Relaxed structures: P63mc GaN(11-20) on F-43m ZnS(110)

2 cells of GaN(11-20) on 3 of ZnS(110), with [0001] along [001]; the film is strained by +3.6% and +3.3% in the plane and −1.7% along its normal. The learned potential PET-MAD placed the film on the substrate, for up to three pairs of terminations. DFT then relaxed up to 6 Å on each side of the interface, with the rest of the substrate held and the rest of the film rigid, and the same atoms of each slab alone.

The interface (48 Ga, 48 N, 30 S and 30 Zn atoms), relaxed in r2SCAN+rVV10:
156
Lattice="0 5.3705 0 -11.3925 0 0 0 0 50.4" pbc="T T F"
S -7.597 4.121 7.066
S -3.799 4.121 7.066
S -0.002 4.121 7.066
Zn -9.497 3.067 7.631
Zn -5.699 3.067 7.631
Zn -1.902 3.067 7.631
Zn -11.391 5.366 9.006
Zn -7.593 5.366 9.006
Zn -3.796 5.366 9.006
S -9.493 1.343 9.107
S -5.695 1.343 9.107
S -1.898 1.343 9.107
Zn -9.493 2.696 11.014
Zn -5.695 2.696 11.014
Zn -1.898 2.696 11.014
S -11.391 4.047 10.964
S -7.594 4.047 10.964
S -3.796 4.047 10.964
Zn -7.595 0 12.884
Zn -3.797 0 12.884
Zn 0 0 12.884
S -9.494 1.343 12.884
S -5.696 1.343 12.884
S -1.899 1.343 12.884
Zn -9.494 2.685 14.783
Zn -5.696 2.685 14.783
Zn -1.899 2.685 14.783
S -7.595 4.028 14.783
S -3.797 4.028 14.783
S 0 4.028 14.783
Zn -7.595 0 16.682
Zn -3.797 0 16.682
Zn 0 0 16.682
S -9.494 1.343 16.682
S -5.696 1.343 16.682
S -1.899 1.343 16.682
Zn -9.494 2.685 18.581
Zn -5.696 2.685 18.581
Zn -1.899 2.685 18.581
S -7.595 4.028 18.581
S -3.797 4.028 18.581
S 0 4.028 18.581
S -1.895 1.277 20.412
Zn -7.54 0.002 20.484
Zn -3.875 0.021 20.48
S -9.494 1.296 20.456
S -5.711 1.402 20.52
Zn -11.383 5.323 20.524
Zn -1.873 2.864 22.038
Zn -9.532 2.8 22.176
S -7.581 3.969 22.338
S -3.814 3.998 22.324
S -0.004 4.119 22.524
Zn -5.661 2.527 22.622
S -5.629 0.609 24.082
S -2.282 1.738 24.058
Zn -8.057 5.188 24.215
S -9.248 1.82 24.321
Zn -3.446 5.13 24.358
Zn -0.056 1.995 24.553
N -2.539 4.668 26.15
Ga -2.43 2.74 26.239
N -8.116 4.772 26.171
Ga -6.357 0.309 26.32
Ga -8.137 2.865 26.304
N -0.644 1.998 26.444
Ga -0.863 0.115 26.535
N -6.46 2.158 26.469
Ga -9.134 0.122 27.67
Ga -3.507 0.089 27.74
N -3.49 2.085 27.727
N -9.189 2.106 27.791
Ga -10.998 2.755 27.849
Ga -5.363 2.836 27.778
N -11.015 4.747 27.762
N -5.319 4.822 27.754
Ga -6.301 0.136 29.335
Ga -8.153 2.789 29.328
Ga -2.487 2.773 29.318
N -8.171 4.806 29.286
N -2.467 4.789 29.297
Ga -0.598 0.102 29.386
N -6.294 2.125 29.397
N -0.625 2.095 29.392
Ga -9.121 0.107 30.872
Ga -3.446 0.105 30.885
N -9.15 2.112 30.893
N -3.453 2.11 30.887
Ga -11.01 2.783 30.916
Ga -5.32 2.798 30.913
N -10.993 4.786 30.899
N -5.307 4.8 30.888
Ga -6.287 0.105 32.454
Ga -0.591 0.105 32.454
N -6.301 2.11 32.455
N -0.605 2.11 32.455
Ga -8.17 2.791 32.455
Ga -2.474 2.791 32.455
N -8.155 4.796 32.453
N -2.459 4.796 32.453
Ga -9.136 0.105 34.018
Ga -3.439 0.105 34.018
N -9.149 2.11 34.019
N -3.453 2.11 34.019
Ga -11.018 2.791 34.019
Ga -5.322 2.791 34.019
N -11.003 4.796 34.017
N -5.307 4.796 34.017
Ga -6.287 0.105 35.582
Ga -0.591 0.105 35.582
N -6.301 2.11 35.582
N -0.605 2.11 35.582
Ga -8.17 2.791 35.583
Ga -2.474 2.791 35.583
N -8.155 4.796 35.581
N -2.459 4.796 35.581
Ga -9.136 0.105 37.146
Ga -3.439 0.105 37.146
N -9.149 2.11 37.147
N -3.453 2.11 37.147
Ga -11.018 2.791 37.147
Ga -5.322 2.791 37.147
N -11.003 4.796 37.145
N -5.307 4.796 37.145
Ga -6.287 0.105 38.71
Ga -0.591 0.105 38.71
N -6.301 2.11 38.71
N -0.605 2.11 38.71
Ga -8.17 2.791 38.711
Ga -2.474 2.791 38.711
N -8.155 4.796 38.709
N -2.459 4.796 38.709
Ga -9.142 0.11 40.245
Ga -3.446 0.11 40.245
Ga -11.011 2.796 40.245
Ga -5.315 2.796 40.245
N -9.14 2.116 40.274
N -3.444 2.116 40.274
N -11.014 4.803 40.272
N -5.318 4.803 40.272
Ga -6.309 0.104 41.887
Ga -0.613 0.104 41.887
N -6.306 2.105 41.856
N -0.609 2.105 41.856
Ga -8.147 2.79 41.887
Ga -2.451 2.79 41.887
N -8.151 4.791 41.855
N -2.454 4.791 41.855
Ga -9.347 0.236 43.139
Ga -3.65 0.236 43.139
Ga -10.806 2.923 43.138
Ga -5.11 2.923 43.138
N -9.174 2.06 43.344
N -3.477 2.06 43.344
N -10.981 4.747 43.346
N -5.285 4.747 43.346

The strained slab of P63mc GaN(11-20) alone (48 Ga and 48 N atoms), relaxed in r2SCAN+rVV10:
96
Lattice="0 5.3705 0 -11.3925 0 0 0 0 30.24" pbc="T T F"
N -6.333 2.042 6.582
N -0.637 2.042 6.582
N -8.131 4.727 6.581
N -2.434 4.727 6.581
Ga -6.497 0.218 6.78
Ga -0.8 0.218 6.78
Ga -7.967 2.903 6.781
Ga -2.27 2.903 6.781
Ga -9.157 0.085 8.035
Ga -3.461 0.085 8.035
Ga -11.003 2.77 8.035
Ga -5.307 2.77 8.035
N -9.161 2.085 8.07
N -3.465 2.085 8.07
N -10.999 4.77 8.07
N -5.302 4.77 8.07
Ga -6.295 0.093 9.672
Ga -0.599 0.093 9.672
N -6.297 2.1 9.655
N -0.601 2.1 9.655
Ga -8.169 2.779 9.673
Ga -2.473 2.779 9.673
N -8.167 4.787 9.655
N -2.471 4.786 9.655
Ga -9.138 0.092 11.208
Ga -3.442 0.092 11.208
N -9.157 2.096 11.214
N -3.461 2.096 11.214
Ga -11.023 2.776 11.209
Ga -5.327 2.776 11.208
N -11.004 4.781 11.214
N -5.308 4.781 11.214
Ga -6.291 0.093 12.771
Ga -0.595 0.093 12.771
N -6.305 2.098 12.772
N -0.609 2.098 12.772
Ga -8.174 2.778 12.772
Ga -2.478 2.778 12.772
N -8.159 4.784 12.771
N -2.463 4.784 12.771
Ga -9.14 0.093 14.335
Ga -3.443 0.093 14.335
N -9.153 2.098 14.336
N -3.457 2.098 14.336
Ga -11.023 2.778 14.336
Ga -5.326 2.778 14.336
N -11.007 4.784 14.335
N -5.311 4.784 14.335
Ga -6.291 0.093 15.899
Ga -0.595 0.093 15.899
N -6.305 2.098 15.9
N -0.609 2.098 15.9
Ga -8.174 2.778 15.9
Ga -2.478 2.778 15.9
N -8.159 4.784 15.899
N -2.463 4.784 15.899
Ga -9.14 0.093 17.463
Ga -3.443 0.093 17.463
N -9.153 2.098 17.464
N -3.457 2.098 17.464
Ga -11.023 2.778 17.464
Ga -5.326 2.778 17.464
N -11.007 4.784 17.463
N -5.311 4.784 17.463
Ga -6.291 0.093 19.027
Ga -0.595 0.093 19.027
N -6.305 2.098 19.028
N -0.609 2.098 19.028
Ga -8.174 2.778 19.028
Ga -2.478 2.778 19.028
N -8.159 4.784 19.027
N -2.463 4.784 19.027
Ga -9.146 0.098 20.563
Ga -3.45 0.098 20.563
N -9.144 2.104 20.591
N -3.448 2.104 20.591
Ga -11.015 2.784 20.563
Ga -5.319 2.784 20.563
N -11.018 4.791 20.589
N -5.322 4.791 20.589
Ga -6.313 0.092 22.204
Ga -0.617 0.092 22.204
N -6.309 2.093 22.174
N -0.613 2.093 22.174
Ga -8.151 2.777 22.204
Ga -2.455 2.777 22.204
N -8.155 4.779 22.173
N -2.458 4.779 22.173
Ga -9.351 0.224 23.457
Ga -3.654 0.224 23.457
Ga -10.81 2.91 23.456
Ga -5.114 2.91 23.456
N -9.178 2.048 23.661
N -3.482 2.048 23.661
N -10.985 4.735 23.664
N -5.289 4.735 23.664
